Relaxed structures from a DFT study of an O vacancy near the interface of amorphous Al2O3 on amorphous InGa3Zn2O8

They can include metastable forms and reference structures, such as a clean host or a free molecule. Learned potentials proposed many of the starting structures, and made any amorphous part.

A periodic cell (Al52Ga30In10O157Zn20, charge +2), relaxed in r2SCAN:
269
Lattice="11 0 0 0 11 0 0 0 25.3497" pbc="T T T"
O 7.797 9.357 0.225
Ga 8.265 3.831 0.326
In 2.56 3.889 0.3
O 0.246 9.869 0.262
Zn 7.263 0.25 0.496
Zn 3.59 0.682 0.644
O 5.591 7.198 0.797
Ga 9.525 9.07 0.917
Ga 5.543 5.248 0.977
Ga 3.372 7.313 1.032
O 8.806 5.446 1.145
O 3.661 5.436 1.182
In 10.846 6.176 1.241
O 1.449 7.674 1.204
O 5.873 3.197 1.262
Zn 10.998 2.856 1.537
O 2.932 2.319 1.612
O 0.41 0.979 1.667
O 9.004 2.792 1.672
O 3.257 10.121 1.707
Zn 1.421 9.64 1.864
O 6.312 0.396 2.168
O 8.989 10.456 2.185
O 9.789 7.742 2.318
O 0.266 4.478 2.579
Ga 6.037 2.092 2.703
O 5.974 5.547 2.836
Zn 8.169 6.327 2.796
O 3.861 7.848 2.813
Ga 10.318 0.387 2.998
O 7.237 8.001 3.206
Zn 9.29 3.712 3.321
Ga 5.571 7.336 3.316
Ga 2.778 2.065 3.403
Ga 3.791 9.924 3.431
In 7.301 10.048 3.454
O 0.35 9.807 3.567
O 4.573 2.625 3.807
Zn 4.673 4.615 3.858
O 0.965 6.767 3.939
Ga 10.657 8.053 3.919
O 2.782 0.398 4.096
O 9.939 1.817 4.111
Ga 1.23 4.864 4.134
O 8.645 5.146 4.34
O 5.392 9.906 4.317
Zn 2.773 7.242 4.441
O 6.888 1.962 4.458
O 1.787 3.062 4.526
O 3.105 5.316 4.727
O 2.993 9.028 5.14
Zn 1.539 10.373 5.095
Ga 8.517 1.5 5.221
O 5.163 7.332 5.212
O 8.365 10.679 5.19
Ga 5.438 2.468 5.543
O 5.803 4.28 5.633
O 9.912 7.866 5.574
O 0.625 4.814 5.941
Ga 4.784 9.029 5.89
In 7.683 5.071 6.194
Zn 4.714 5.903 6.368
In 2.445 3.812 6.511
O 0.253 10.239 6.509
O 3.947 2.298 6.642
O 8.678 2.726 6.587
Zn 10.807 6.458 6.634
Zn 10.346 3.646 6.724
In 9.113 9.427 6.694
O 4.869 10.41 7.084
O 7.15 8.904 7.24
O 9.364 5.336 7.407
O 1.396 7.185 7.523
Zn 0.884 0.655 7.623
O 0.886 2.554 7.602
O 6.303 5.998 7.594
O 6.307 1.469 7.675
O 3.635 5.09 7.74
Ga 0.902 8.871 7.749
Ga 6.637 10.574 7.882
O 8.607 0.098 8.223
O 4.198 8.132 8.198
Ga 4.58 1.831 8.309
O 2.041 10.13 8.408
O 10.183 8.838 8.506
In 8.023 2.262 8.612
Ga 3.956 9.891 8.692
Zn 2.918 6.688 8.759
Ga 5.462 4.787 8.908
In 6.217 7.725 8.861
O 7.167 4.061 9.143
Zn 8.806 5.194 9.316
O 3.848 0.612 9.387
Ga 0.417 2.765 9.453
O 4.569 3.22 9.541
O 9.669 3.237 9.585
O 6.029 9.898 9.575
O 0.16 0.85 9.674
O 1.714 3.983 9.861
O 7.918 7.129 9.916
Ga 9.491 10.928 9.901
O 4.968 6.211 9.984
Ga 9.601 7.883 9.968
Zn 2.009 0.169 10.18
O 10.293 6.232 10.247
O 8.128 1.08 10.613
O 2.291 6.901 10.694
Ga 3.204 3.291 10.78
Zn 6.391 0.104 11.006
O 9.725 9.463 11.031
O 2.966 9.758 11.115
In 0.867 5.393 11.247
O 2.372 1.738 11.416
In 9.144 2.651 11.742
Ga 4.354 6.389 11.733
Zn 7.748 6.317 11.771
Ga 2.205 8.33 11.934
O 0.029 3.522 12.043
O 3.567 4.629 12.014
O 5.244 1.095 12.132
O 8.205 4.506 12.146
O 6.015 7.033 12.319
Zn 3.607 0.15 12.405
O 10.251 1.04 12.782
Ga 1.034 1.512 12.755
Ga 9.834 9.089 12.898
O 3.482 7.508 13.011
O 8.471 7.837 12.961
O 0.614 8.313 12.968
O 0.706 5.639 13.313
O 1.948 10.988 13.416
Ga 6.149 1.937 13.466
Ga 6.714 8.262 13.539
O 8.005 2.132 13.614
O 5.987 3.743 13.671
O 6.573 10.084 13.695
Al 7.832 4.129 13.838
Zn 4.091 4.15 13.777
Al 0.191 4.054 13.871
O 1.394 2.743 14.006
Al 0.721 7.071 14.29
O 9.724 10.028 14.46
Ga 9.44 0.94 14.585
O 9.542 4.02 14.564
O 7.503 5.641 14.776
Al 3.753 7.526 14.853
O 4.204 5.722 15.009
O 5.517 1.383 15.143
O 5.778 7.629 15.077
O 3.412 9.334 15.081
Al 2.037 10.479 15.1
O 2.101 6.842 15.297
O 10.342 7.296 15.322
Al 6.481 10.857 15.278
O 3.312 3.444 15.507
Al 5.882 5.799 15.619
Al 8.781 6.516 15.729
O 10.565 1.911 15.85
Al 1.521 2.509 15.795
O 0.847 4.298 15.793
Al 2.542 5.152 15.85
O 8.066 0.385 15.884
O 2.34 0.952 16.008
Al 9.985 9.007 15.988
O 0.73 9.655 16.014
O 8.288 8.237 16.075
Al 4.807 2.718 16.191
Al 9.841 3.566 16.361
O 5.849 4.14 16.474
O 5.779 9.811 16.481
Al 6.629 8.227 16.732
Al 4.111 9.386 16.733
O 8.148 2.877 16.927
O 9.037 5.189 16.91
O 4.088 7.662 16.989
O 6.736 6.385 17.164
Al 7.371 4.425 17.356
Al 8.023 1.217 17.46
O 2.639 5.307 17.594
O 4.374 1.973 17.681
O 1.621 2.583 17.737
Al 1.218 9.638 17.749
O 2.965 10.217 17.654
Al 2.757 1.042 17.91
Al 2.929 6.984 18.14
O 10.251 9.131 18.057
O 10.404 3.483 18.17
O 1.472 7.976 18.237
O 6.601 0.625 18.313
Al 1.28 4.343 18.354
O 9.434 0.824 18.456
Al 10.996 1.812 18.512
O 6.923 8.549 18.455
O 0.975 0.227 18.553
O 0.208 5.741 18.573
Al 9.548 5.072 18.927
Al 7.322 6.845 18.929
Al 10.831 7.445 18.948
O 7.598 4.772 19.076
O 9.072 6.878 19.06
Al 5.213 1.574 19.226
Al 9.516 10.254 19.32
Al 6.442 10.07 19.366
O 4.794 9.331 19.632
O 3.444 0.959 19.672
O 3.527 6.795 19.77
O 1.971 4.245 20.068
O 6.033 6.424 20.076
O 0.546 1.906 20.227
O 6.064 2.878 20.175
O 8.026 10.095 20.217
Al 1.068 0.151 20.448
Al 6.231 4.675 20.514
O 5.747 0.432 20.591
Al 4.983 7.823 20.632
O 2.186 9.742 20.586
Al 3.871 10.484 20.645
O 9.87 4.731 20.659
O 0.248 7.491 20.681
O 10.52 10.312 20.738
Al 3.021 5.498 20.827
Al 1.39 3.023 21.233
O 4.454 4.607 21.394
Al 6.688 1.702 21.537
Al 0.119 5.826 21.536
Al 1.802 8.153 21.524
O 6.33 8.552 21.617
O 8.36 2.373 21.938
O 1.868 6.243 21.938
O 3.66 8.168 21.89
Al 7.659 9.591 21.888
O 7.258 4.893 22.031
Al 8.933 4.226 22.094
O 2.764 2.44 22.248
O 1.063 0.407 22.252
O 0.497 3.978 22.388
O 3.981 10.919 22.468
Al 4.234 3.354 22.62
Al 10.679 10.176 22.561
O 9.156 9.055 22.719
O 7.095 0.113 22.775
O 5.718 2.437 22.849
O 9.855 5.96 22.826
Al 2.548 0.802 23.004
O 0.874 8.825 23.031
Al 6.614 5.755 23.443
O 5.044 6.383 23.527
Al 9.284 7.455 23.532
Al 4.24 7.899 23.499
Al 5.439 10.784 23.49
Al 8.757 1.721 23.551
O 10.052 0.532 23.881
O 9.309 3.591 23.94
O 7.622 7.093 24.044
Al 0.065 3.977 24.051
O 5.405 9.135 24.161
O 4.134 3.461 24.397
O 2.175 0.512 24.665
O 2.912 7.988 24.664
Al 5.786 2.613 24.751
O 6.654 4.553 24.818
Al 1.084 8.366 24.771
O 5.238 0.835 24.928
O 7.582 1.96 24.876
O 0.616 2.585 25.009
O 10.289 7.68 24.985
O 0.907 5.124 25.089
Al 6.599 8.166 25.057
Al 0.466 0.711 25.167

A periodic cell (Al52Ga30In10O157Zn20, charge +2), relaxed in r2SCAN:
269
Lattice="11 0 0 0 11 0 0 0 25.3497" pbc="T T T"
Ga 8.408 3.98 0.131
In 2.532 3.808 0.288
O 7.898 9.352 0.284
O 0.43 10.041 0.372
Zn 7.295 0.239 0.52
Zn 3.649 0.669 0.677
Ga 5.539 5.158 0.842
O 5.718 7.113 0.761
O 9.058 5.604 0.936
Ga 9.682 9.225 0.932
Ga 3.519 7.298 1.01
O 5.806 3.107 1.159
O 3.703 5.398 1.176
O 1.632 7.799 1.249
In 0.086 6.3 1.285
Zn 10.731 3.089 1.632
O 3.031 2.309 1.659
O 8.765 3.055 1.687
O 0.324 1.243 1.754
O 3.384 10.207 1.889
Zn 1.557 9.706 1.988
O 6.24 0.263 2.138
O 9.084 10.609 2.185
O 9.972 7.906 2.339
Ga 5.896 1.975 2.571
Zn 8.525 6.489 2.579
O 0.352 4.623 2.675
O 6.147 5.338 2.686
O 4.102 7.796 2.751
Zn 7.746 3.989 3.035
O 7.38 7.944 3.05
Ga 10.386 0.514 3.132
Ga 5.762 7.183 3.205
In 7.415 9.973 3.351
Ga 2.864 2.092 3.452
Ga 4.025 10.092 3.596
Zn 4.654 4.594 3.735
O 0.447 9.962 3.664
O 4.669 2.602 3.842
O 1.061 6.97 3.92
O 7.121 2.318 3.998
Ga 10.724 8.216 4.005
Ga 1.455 5.092 4.128
O 8.665 5.215 4.228
O 2.896 0.479 4.252
O 9.981 1.938 4.348
Zn 2.875 7.443 4.253
O 5.642 9.911 4.425
O 1.958 3.233 4.494
Zn 10.164 3.918 4.502
O 3.242 5.551 4.617
O 8.532 10.679 5.029
Ga 8.368 1.495 5.139
O 3.285 9.066 5.111
O 5.667 7.206 5.16
Zn 1.735 10.327 5.216
O 5.863 4.535 5.369
O 9.813 7.915 5.54
Ga 5.769 2.726 5.556
O 0.438 4.782 5.703
In 7.4 5.863 5.952
Ga 5.14 8.925 6.013
Zn 4.504 5.954 6.293
O 7.37 2.168 6.534
O 4.262 2.532 6.64
In 2.283 3.7 6.555
Zn 10.611 6.282 6.635
In 9.002 9.454 6.69
O 0.502 10.164 6.651
O 4.893 10.548 7.04
O 6.969 8.886 7.142
O 8.928 5.69 7.283
O 0.971 2.415 7.517
O 1.21 6.994 7.455
O 6.023 5.959 7.637
Zn 1.268 0.55 7.731
O 3.422 5.077 7.656
O 4.218 8.087 7.678
Ga 0.782 8.683 7.818
Ga 6.5 10.515 8.037
O 8.425 0.002 8.207
Ga 4.377 1.798 8.296
O 10.02 8.778 8.444
Ga 3.803 9.784 8.47
In 7.776 2.285 8.65
O 3.06 0.611 8.699
Zn 2.685 6.601 8.75
O 6.012 1.171 8.878
Ga 5.206 4.74 8.883
In 5.971 7.648 8.904
O 2.015 9.396 8.918
Zn 8.545 5.202 9.12
Ga 0.256 2.725 9.188
O 6.926 4.072 9.256
O 9.514 3.196 9.441
O 4.268 3.205 9.515
O 0.102 0.784 9.598
O 5.57 9.706 9.572
O 1.47 3.955 9.843
O 4.625 6.231 9.938
O 7.696 7.195 9.927
Ga 9.408 7.86 9.918
Ga 9.439 10.913 9.86
O 9.992 6.163 10.207
Zn 1.878 10.981 10.279
O 8.108 1.027 10.621
O 1.969 6.891 10.626
Zn 6.175 0.288 10.744
Ga 2.949 3.285 10.785
O 9.665 9.421 10.98
In 0.596 5.369 11.194
O 2.965 9.772 11.311
O 2.299 1.659 11.405
In 9.082 2.6 11.71
Zn 7.737 6.245 11.739
Ga 4.32 6.291 11.781
Ga 2.133 8.268 11.873
O 3.494 4.569 12.02
O 10.919 3.495 12.068
O 5.167 1.053 12.152
O 8.142 4.44 12.169
O 5.977 6.915 12.326
Zn 3.563 0.109 12.574
O 10.205 1.01 12.782
Ga 0.98 1.495 12.755
Ga 9.782 9.055 12.843
O 8.422 7.792 12.927
O 3.401 7.418 12.975
O 0.559 8.295 12.96
O 0.614 5.609 13.284
O 1.858 0.003 13.496
Ga 6.118 1.867 13.467
Ga 6.668 8.21 13.513
O 7.969 2.086 13.635
O 5.937 3.674 13.717
Zn 4.036 4.075 13.772
O 6.529 10.016 13.755
Al 0.122 4.025 13.858
Al 7.787 4.067 13.862
O 1.354 2.741 14.003
Al 0.682 7.036 14.251
O 9.674 9.99 14.415
Ga 9.406 0.914 14.575
O 9.497 3.991 14.595
O 7.466 5.586 14.803
Al 3.703 7.473 14.821
O 4.168 5.672 15.005
O 5.747 7.581 15.073
O 3.345 9.286 15.07
Al 1.963 10.44 15.141
O 5.496 1.333 15.162
O 2.055 6.792 15.274
O 10.308 7.26 15.293
Al 6.465 10.812 15.309
O 3.276 3.398 15.525
Al 5.843 5.756 15.632
Al 8.761 6.465 15.725
Al 1.481 2.473 15.796
O 0.802 4.262 15.828
Al 2.503 5.111 15.848
O 8.061 0.335 15.912
O 10.541 1.881 15.861
Al 9.938 8.966 15.902
O 2.295 0.913 16.041
O 8.271 8.194 16.09
O 0.648 9.628 16.062
Al 4.789 2.683 16.192
Al 9.843 3.553 16.383
O 5.825 4.107 16.514
O 5.739 9.774 16.507
Al 6.596 8.191 16.729
Al 4.067 9.343 16.71
O 8.146 2.85 16.947
O 9.039 5.173 16.935
O 4.07 7.622 16.974
O 6.718 6.353 17.185
Al 7.373 4.401 17.364
Al 8.038 1.188 17.474
O 2.613 5.284 17.592
O 4.35 1.915 17.676
O 2.923 10.158 17.656
O 1.601 2.553 17.759
Al 1.161 9.589 17.799
Al 2.73 0.99 17.912
Al 2.929 6.953 18.136
O 10.386 3.466 18.226
O 10.284 9.097 18.202
O 6.61 0.595 18.337
O 1.467 7.922 18.265
Al 1.287 4.311 18.381
O 9.436 0.812 18.502
O 6.936 8.531 18.451
O 0.977 0.207 18.597
Al 0.001 1.799 18.553
O 0.219 5.695 18.719
Al 7.346 6.839 18.918
Al 9.549 5.036 19.019
Al 10.835 7.424 19.026
O 7.615 4.725 19.096
O 9.081 6.837 19.122
Al 5.192 1.519 19.206
Al 6.476 10.044 19.372
Al 9.554 10.252 19.384
O 3.461 0.895 19.686
O 3.598 6.776 19.741
O 4.832 9.323 19.659
O 6.043 2.87 20.12
O 2.052 4.204 20.06
O 6.083 6.42 20.087
O 8.05 10.039 20.245
O 0.574 1.913 20.266
Al 1.104 0.158 20.483
Al 6.244 4.673 20.483
O 5.785 0.415 20.63
Al 5.02 7.802 20.624
O 2.19 9.713 20.606
Al 3.871 10.426 20.682
O 9.837 4.731 20.806
Al 3.081 5.479 20.79
O 0.254 7.492 20.76
O 10.538 10.365 20.814
Al 1.466 3.016 21.254
Al 6.644 1.756 21.439
O 4.515 4.607 21.382
Al 0.212 5.802 21.591
Al 1.844 8.138 21.558
O 6.361 8.509 21.658
O 8.345 2.202 21.919
O 1.974 6.262 21.897
O 3.724 8.182 21.889
Al 7.746 9.474 21.899
O 7.281 4.808 22.004
Al 8.86 3.955 22.062
O 2.862 2.424 22.221
O 1.147 0.418 22.286
O 0.661 4.025 22.405
O 4.019 10.877 22.513
Al 4.282 3.378 22.626
Al 10.774 10.183 22.611
O 9.257 9.017 22.738
O 5.751 2.405 22.827
O 7.232 10.998 22.872
Al 2.619 0.838 23.041
O 10.31 6.054 23.106
O 0.989 8.87 23.085
Al 8.545 1.242 23.445
Al 6.719 5.758 23.397
O 5.142 6.365 23.508
Al 4.35 7.888 23.48
Al 5.499 10.723 23.496
Al 9.475 7.478 23.632
O 9.307 3.803 23.831
O 10.083 0.466 23.901
Al 0.037 4.346 23.995
O 7.765 7.073 24.011
O 5.527 9.092 24.183
O 4.182 3.478 24.392
O 2.199 0.77 24.72
Al 5.834 2.557 24.72
O 3.048 8.037 24.674
O 7.635 1.884 24.819
O 6.722 4.543 24.776
Al 1.234 8.491 24.83
O 5.265 0.794 24.901
O 0.472 2.816 25.081
O 1.088 5.267 25.115
O 10.435 7.87 25.075
Al 6.738 8.128 25.066
Al 0.473 0.924 25.246

A periodic cell (Al52Ga30In10O157Zn20), relaxed in r2SCAN:
269
Lattice="11 0 0 0 11 0 0 0 25.3497" pbc="T T T"
Ga 8.374 3.875 0.246
O 7.904 9.39 0.182
O 0.367 9.884 0.266
In 2.515 3.859 0.42
Zn 7.469 0.284 0.644
Zn 3.667 0.66 0.706
O 5.602 7.165 0.679
Ga 9.636 9.115 0.889
Ga 5.559 5.202 0.961
O 8.947 5.501 1.048
Ga 3.49 7.285 1.005
O 5.873 3.198 1.229
O 3.7 5.413 1.159
In 10.994 6.169 1.222
O 1.559 7.66 1.177
O 0.329 1.019 1.629
O 3.056 2.282 1.682
Zn 10.909 2.878 1.723
O 8.951 2.943 1.788
Zn 1.556 9.562 1.871
O 3.353 10.158 1.856
O 6.348 0.426 2.205
O 9.041 10.52 2.153
O 0.776 4.476 2.348
O 9.891 7.795 2.265
Zn 8.27 6.555 2.55
Ga 6.173 2.156 2.683
O 6.014 5.53 2.786
O 3.937 7.771 2.8
O 7.208 8.127 2.901
Ga 10.435 0.292 3.053
Ga 5.644 7.327 3.312
Zn 8.501 3.921 3.367
Ga 2.976 2.067 3.472
O 0.481 9.701 3.522
In 7.347 10.096 3.488
Ga 3.841 9.975 3.612
O 4.786 2.609 3.899
Zn 4.714 4.663 3.914
O 0.914 6.722 3.918
Ga 10.659 8.058 3.944
O 7.367 2.463 4.108
Ga 1.306 4.863 4.099
O 8.595 5.563 4.226
O 2.922 0.463 4.274
Zn 2.69 7.321 4.326
O 10.974 1.298 4.449
O 5.493 9.87 4.423
O 2.063 3.171 4.547
O 3.174 5.471 4.8
Zn 1.303 10.822 5.018
O 8.546 10.828 5.041
O 3.104 8.981 5.112
O 5.617 7.269 5.228
Ga 8.514 1.68 5.463
Ga 5.655 2.654 5.624
O 5.872 4.473 5.584
O 9.865 7.979 5.571
Zn 10.609 2.777 5.809
O 0.445 4.594 5.781
In 7.443 5.863 5.971
Ga 4.817 8.933 5.992
Zn 4.549 6.04 6.374
Zn 10.644 6.243 6.522
O 6.886 1.573 6.555
In 2.416 3.835 6.564
O 0.452 10.239 6.646
O 4.153 2.535 6.746
In 9.12 9.61 6.679
O 4.712 10.537 7.03
O 7.069 9.163 7.225
O 8.99 5.739 7.306
O 0.931 2.43 7.418
O 1.23 6.998 7.413
Ga 6.48 10.898 7.504
Zn 1.382 0.533 7.737
O 6.124 6.118 7.678
O 4.173 8.09 7.712
Ga 0.814 8.708 7.701
O 3.534 5.138 7.777
O 8.627 0.245 8.168
Ga 4.38 1.89 8.435
O 10.078 8.856 8.457
Ga 3.831 9.827 8.59
In 7.808 2.233 8.7
Zn 2.759 6.743 8.726
O 3.053 0.717 8.815
O 1.996 9.496 8.83
O 5.994 1.11 8.912
Ga 5.269 4.86 8.891
In 6.069 7.855 8.861
O 6.974 4.066 9.107
Zn 8.615 5.193 9.096
Ga 0.27 2.73 9.154
O 9.545 3.235 9.468
O 4.377 3.296 9.63
O 0.149 0.856 9.656
O 5.351 9.648 9.732
O 1.502 3.942 9.812
Ga 9.488 10.94 9.834
Ga 9.459 7.904 9.892
O 4.731 6.327 9.97
O 7.731 7.313 9.966
Zn 1.833 0.023 10.307
O 9.981 6.192 10.261
O 8.133 1.025 10.647
O 1.958 6.938 10.592
Zn 6.166 0.161 10.685
Ga 2.982 3.343 10.81
O 9.729 9.464 10.99
In 0.628 5.386 11.168
O 2.886 9.813 11.313
O 2.369 1.72 11.464
In 9.121 2.608 11.709
Zn 7.82 6.29 11.711
Ga 4.41 6.343 11.782
Ga 2.136 8.277 11.869
O 3.488 4.653 12.037
O 5.232 1.023 12.13
O 10.955 3.526 12.071
O 8.166 4.455 12.153
O 6.058 6.886 12.406
Zn 3.584 0.157 12.521
O 10.247 1.04 12.806
Ga 1.019 1.535 12.769
Ga 9.822 9.101 12.85
O 3.456 7.473 12.948
O 8.49 7.811 12.963
O 0.592 8.332 12.991
O 0.619 5.655 13.277
Ga 6.155 1.866 13.436
O 1.905 0.051 13.507
Ga 6.736 8.222 13.537
O 8.002 2.111 13.643
O 5.96 3.676 13.692
Zn 4.071 4.11 13.759
Al 7.806 4.091 13.845
O 6.588 10.026 13.771
Al 0.146 4.067 13.851
O 1.373 2.786 14.016
Al 0.697 7.067 14.268
O 9.706 10.014 14.443
Ga 9.438 0.932 14.583
O 9.523 4.022 14.593
O 7.49 5.607 14.801
Al 3.74 7.509 14.788
O 4.198 5.708 14.993
O 5.527 1.354 15.149
O 5.766 7.614 15.085
O 3.389 9.309 15.08
Al 2.017 10.477 15.139
O 2.095 6.826 15.257
O 10.345 7.284 15.342
Al 6.496 10.834 15.312
O 3.311 3.431 15.518
Al 5.868 5.793 15.626
Al 8.782 6.495 15.726
Al 1.516 2.514 15.799
O 0.844 4.304 15.835
Al 2.543 5.148 15.845
O 8.086 0.366 15.919
O 10.567 1.909 15.865
O 2.337 0.955 16.041
Al 9.971 8.998 15.953
O 0.702 9.662 16.043
O 8.284 8.217 16.089
Al 4.819 2.703 16.178
Al 9.849 3.567 16.374
O 5.843 4.135 16.49
O 5.771 9.802 16.515
Al 6.617 8.215 16.745
Al 4.104 9.36 16.723
O 9.042 5.189 16.93
O 8.151 2.877 16.954
O 4.11 7.649 17.014
O 6.729 6.379 17.181
Al 7.371 4.43 17.363
Al 8.049 1.214 17.48
O 2.654 5.311 17.592
O 2.965 10.202 17.648
O 4.394 1.959 17.68
O 1.637 2.584 17.758
Al 1.212 9.631 17.772
Al 2.775 1.033 17.913
O 10.28 9.13 18.112
O 10.413 3.481 18.186
Al 2.95 6.979 18.151
O 1.492 7.965 18.234
O 6.626 0.619 18.335
Al 1.294 4.346 18.348
O 9.461 0.834 18.481
Al 0.024 1.82 18.531
O 6.944 8.548 18.468
O 0.999 0.23 18.576
O 0.221 5.739 18.586
Al 9.561 5.068 18.946
Al 7.346 6.846 18.933
Al 10.848 7.446 18.956
O 7.606 4.788 19.084
O 9.093 6.876 19.079
Al 5.235 1.563 19.224
Al 9.567 10.268 19.347
Al 6.482 10.069 19.395
O 3.491 0.941 19.681
O 4.828 9.358 19.652
O 3.564 6.802 19.778
O 6.077 2.911 20.14
O 1.999 4.252 20.065
O 6.068 6.45 20.102
O 0.585 1.915 20.245
O 8.074 10.097 20.228
Al 1.109 0.168 20.472
Al 6.257 4.704 20.529
O 5.821 0.467 20.633
Al 5.019 7.842 20.644
O 2.21 9.745 20.583
O 9.888 4.712 20.669
O 0.288 7.502 20.677
Al 3.889 10.472 20.682
Al 3.057 5.497 20.826
O 10.558 10.346 20.772
Al 1.424 3.04 21.246
O 4.481 4.596 21.39
Al 6.693 1.814 21.49
Al 0.15 5.831 21.532
Al 1.842 8.153 21.524
O 6.365 8.611 21.61
O 1.91 6.255 21.926
O 3.703 8.215 21.887
Al 7.733 9.586 21.895
O 8.373 2.355 21.967
O 7.298 4.882 22.032
Al 8.983 4.217 22.145
O 1.139 0.412 22.275
O 2.804 2.462 22.256
O 0.52 3.993 22.384
O 4.04 10.939 22.49
Al 10.752 10.178 22.586
Al 4.252 3.395 22.676
O 9.221 9.055 22.712
O 9.886 6.02 22.777
O 7.239 0.123 22.857
O 5.743 2.451 22.858
Al 2.612 0.837 23.044
O 0.945 8.831 23.025
Al 6.672 5.768 23.444
O 5.099 6.39 23.391
Al 8.592 1.401 23.472
Al 9.344 7.47 23.547
Al 4.321 7.916 23.486
Al 5.506 10.811 23.52
O 10.081 0.483 23.869
O 9.352 3.737 23.949
O 7.673 7.116 24.043
Al 0.115 3.995 24.062
O 5.491 9.152 24.147
O 4.139 3.466 24.441
O 2.234 0.576 24.706
O 3.003 8.024 24.652
Al 5.807 2.614 24.783
O 6.704 4.563 24.808
Al 1.172 8.368 24.763
O 5.272 0.85 24.934
O 7.658 1.948 24.899
O 1.004 5.19 24.984
O 10.378 7.713 24.967
O 0.622 2.631 25.063
Al 6.676 8.2 25.074
Al 0.507 0.763 25.194
